Relaxed structures: BaAu2SiSe4

One point defect at a time was put into BaAu2SiSe4: Se vacancy; Ba vacancy; Si-on-Au antisite. The perfect cell has 32 atoms. Its lattice was held, and the atoms relaxed.

BaAu2SiSe4 (I222), relaxed in r2SCAN+D3(BJ)-ATM:
{"group": "I222", "cell": {"a": 6.598, "b": 7.98, "c": 8.262}, "sites": [["Au", "4j", 0, 0.5, 0.1767], ["Ba", "2a", 0, 0, 0], ["Se", "8k", 0.1927, 0.1723, 0.6608], ["Si", "2c", 0, 0, 0.5]]}

A neutral Se vacancy in BaAu2SiSe4 (I222), 32-atom cell, relaxed in r2SCAN:
31
Lattice="6.6099 -8.0905 0 6.6099 8.0905 0 -6.6099 0 8.3316" pbc="T T T"
Ba 0.106 -0.093 0.024
Ba 6.653 0.112 0.116
Se 4.605 -2.762 1.123
Se 4.515 5.502 1.055
Au 6.62 -4.123 1.306
Au 6.535 4.153 1.344
Se 2.094 2.669 1.354
Se 8.559 2.753 1.442
Se 8.012 -1.304 2.821
Au 10.083 0.048 2.835
Se 1.397 -1.386 2.982
Au 3.374 0.039 3.002
Se -1.07 1.376 2.985
Se 5.409 1.376 3.004
Ba 3.591 4.319 4.034
Ba 3.574 -3.96 4.138
Si 6.666 -0.096 4.296
Si 0.273 0.078 4.376
Au 1.923 1.281 5.543
Se 1.403 -6.825 5.575
Se 5.38 -1.396 5.564
Se -1.055 -1.323 5.674
Au -3.176 -0.107 5.733
Au -0.196 -4.45 6.716
Au 0.067 3.768 6.717
Se 1.822 -2.948 6.841
Se 4.253 2.346 6.911
Se 2.002 5.267 6.866
Se -2.025 2.532 6.952
Si 3.261 -4.122 8.195
Si 3.221 3.93 8.259

A neutral Se vacancy in BaAu2SiSe4 (I222), 32-atom cell, relaxed in PBEsol:
31
Lattice="6.5861 -7.7585 0 6.5861 7.7585 0 -6.5861 0 8.246" pbc="T T T"
Ba 0.145 -0.062 0.024
Ba 6.668 0.076 0.089
Se 4.582 -2.58 1.141
Se 4.495 5.364 1.062
Au 6.59 -3.944 1.278
Au 6.509 4.007 1.312
Se 2.083 2.519 1.352
Se 8.522 2.603 1.454
Se 7.983 -1.305 2.779
Au 10.043 0.06 2.806
Se 1.387 -1.397 2.941
Se -1.058 1.371 2.934
Se 5.379 1.37 2.927
Au 3.332 0.062 3.023
Ba 3.573 4.125 3.993
Ba 3.546 -3.819 4.107
Si 6.636 -0.083 4.24
Si 0.287 0.081 4.348
Se 1.41 -6.463 5.494
Se 5.359 -1.361 5.55
Au 1.964 1.268 5.509
Se -1.055 -1.342 5.626
Au -3.171 -0.12 5.659
Au 0.098 3.549 6.648
Au -0.217 -4.3 6.651
Se 1.787 -2.768 6.761
Se 4.217 2.162 6.841
Se 1.988 5.104 6.762
Se -2.018 2.361 6.875
Si 3.252 -3.934 8.108
Si 3.206 3.777 8.176

A neutral Se vacancy in BaAu2SiSe4 (I222), 32-atom cell, relaxed in r2SCAN+D3(BJ)-ATM:
31
Lattice="6.5976 -7.9799 0 6.5976 7.9799 0 -6.5976 0 8.2618" pbc="T T T"
Ba 0.119 -0.074 0.028
Ba 6.666 0.088 0.098
Se 4.59 -2.692 1.117
Se 4.512 5.458 1.054
Au 6.604 -4.049 1.307
Se 2.086 2.626 1.347
Au 6.526 4.103 1.346
Se 8.547 2.697 1.439
Se 7.993 -1.311 2.801
Au 10.061 0.052 2.801
Se 1.389 -1.397 2.95
Au 3.361 0.034 2.962
Se -1.064 1.376 2.963
Se 5.394 1.373 2.953
Ba 3.583 4.239 4.002
Ba 3.562 -3.915 4.107
Si 6.645 -0.089 4.253
Si 0.275 0.069 4.346
Se 1.4 -6.7 5.512
Se 5.352 -1.37 5.53
Au 1.942 1.252 5.512
Se -1.065 -1.337 5.622
Au -3.179 -0.11 5.691
Au 0.07 3.703 6.647
Au -0.193 -4.39 6.652
Se 1.822 -2.872 6.785
Se 1.997 5.209 6.799
Se 4.248 2.285 6.861
Se -2.023 2.477 6.903
Si 3.259 -4.052 8.131
Si 3.216 3.879 8.193

A neutral Ba vacancy in BaAu2SiSe4 (I222), 32-atom cell, relaxed in r2SCAN:
{"group": "F222", "cell": {"a": 13.22, "b": 16.181, "c": 16.663}, "sites": [["Au", "16k", 0.0025, 0.2451, 0.915], ["Au", "16k", 0.2483, 0.002, 0.8347], ["Ba", "4b", 0, 0, 0.5], ["Ba", "4c", 0.25, 0.25, 0.25], ["Ba", "4d", 0.25, 0.25, 0.75], ["Se", "16k", 0.0962, 0.0883, 0.8251], ["Se", "16k", 0.0981, 0.0843, 0.3309], ["Se", "16k", 0.1528, 0.1619, 0.0812], ["Se", "16k", 0.1535, 0.1661, 0.576], ["Si", "8g", 0, 0, 0.2503], ["Si", "8h", 0.25, 0.25, 0.0065]]}

A neutral Ba vacancy in BaAu2SiSe4 (I222), 32-atom cell, relaxed in PBEsol:
{"group": "F222", "cell": {"a": 13.172, "b": 15.517, "c": 16.492}, "sites": [["Au", "16k", 0.0033, 0.2432, 0.9146], ["Au", "16k", 0.2489, 0.0009, 0.8355], ["Ba", "4b", 0, 0, 0.5], ["Ba", "4c", 0.25, 0.25, 0.25], ["Ba", "4d", 0.25, 0.25, 0.75], ["Se", "16k", 0.097, 0.0918, 0.8266], ["Se", "16k", 0.0973, 0.089, 0.3318], ["Se", "16k", 0.1525, 0.1567, 0.0816], ["Se", "16k", 0.1533, 0.1625, 0.5769], ["Si", "8g", 0, 0, 0.2501], ["Si", "8h", 0.25, 0.25, 0.007]]}

A neutral Ba vacancy in BaAu2SiSe4 (I222), 32-atom cell, relaxed in r2SCAN+D3(BJ)-ATM:
{"group": "F222", "cell": {"a": 13.195, "b": 15.96, "c": 16.524}, "sites": [["Au", "16k", 0.0025, 0.2445, 0.9141], ["Au", "16k", 0.2492, 0.0011, 0.8357], ["Ba", "4b", 0, 0, 0.5], ["Ba", "4c", 0.25, 0.25, 0.25], ["Ba", "4d", 0.25, 0.25, 0.75], ["Se", "16k", 0.0968, 0.0889, 0.8272], ["Se", "16k", 0.097, 0.0862, 0.3301], ["Se", "16k", 0.1529, 0.16, 0.0806], ["Se", "16k", 0.1532, 0.1648, 0.5765], ["Si", "8g", 0, 0, 0.2489], ["Si", "8h", 0.25, 0.25, 0.0062]]}

A neutral Si-on-Au antisite in BaAu2SiSe4 (I222), 32-atom cell, spin-polarized, relaxed in r2SCAN:
32
Lattice="6.6099 -8.0905 0 6.6099 8.0905 0 -6.6099 0 8.3316" pbc="T T T"
Si 3.372 4.038 0.005
Si 9.848 4.053 0.005
Se 8.598 2.641 1.32
Se 4.622 5.449 1.32
Se 4.359 -2.599 1.367
Se 2.25 2.599 1.367
Au 6.61 4.045 1.449
Si 6.61 -4.045 1.768
Au 3.305 0 2.641
Au 9.915 0 2.593
Se 5.302 -6.624 2.772
Se 7.918 -1.466 2.772
Se 1.234 -1.31 2.775
Se 5.376 1.31 2.775
Si 6.606 -0.076 4.109
Si 0.004 0.076 4.109
Ba 3.211 -3.995 4.155
Ba 3.399 3.995 4.155
Se 1.256 -6.761 5.428
Se -1.256 -1.33 5.428
Se 5.313 -1.407 5.466
Au -3.305 0 5.54
Se 1.297 1.407 5.466
Au 3.305 0 5.568
Au 0 4.045 6.789
Se -2.028 2.697 6.913
Se 2.028 5.393 6.913
Se 2.023 -2.68 7.065
Se 4.587 2.68 7.065
Au 0 -4.045 7.661
Ba 0 0.011 8.274
Ba 6.61 -0.011 8.274

A neutral Si-on-Au antisite in BaAu2SiSe4 (I222), 32-atom cell, spin-polarized, relaxed in PBEsol:
32
Lattice="6.5861 -7.7585 0 6.5861 7.7585 0 -6.5861 0 8.246" pbc="T T T"
Si 3.341 3.877 0.006
Si 9.831 3.881 0.006
Se 8.578 2.473 1.331
Se 4.594 5.285 1.331
Se 4.375 -2.431 1.375
Se 2.211 2.431 1.375
Au 6.586 3.879 1.425
Si 6.586 -3.879 1.761
Au 3.293 0 2.608
Au 9.879 0 2.566
Se 5.278 -6.256 2.731
Se 7.894 -1.503 2.731
Se 1.217 -1.303 2.725
Se 5.369 1.303 2.725
Ba 3.182 -3.821 4.112
Si 6.584 -0.097 4.066
Si 0.003 0.097 4.066
Ba 3.404 3.821 4.112
Se 1.246 -6.436 5.386
Se 5.288 -1.42 5.435
Se -1.246 -1.322 5.386
Se 1.298 1.42 5.435
Au -3.293 0 5.458
Au 3.293 0 5.496
Se -2.031 2.53 6.83
Au 0 3.879 6.751
Se 2.031 5.228 6.83
Se 2.005 -2.501 6.963
Se 4.581 2.501 6.963
Au 0 -3.879 7.564
Ba 0.002 0.002 8.193
Ba 6.584 -0.002 8.193
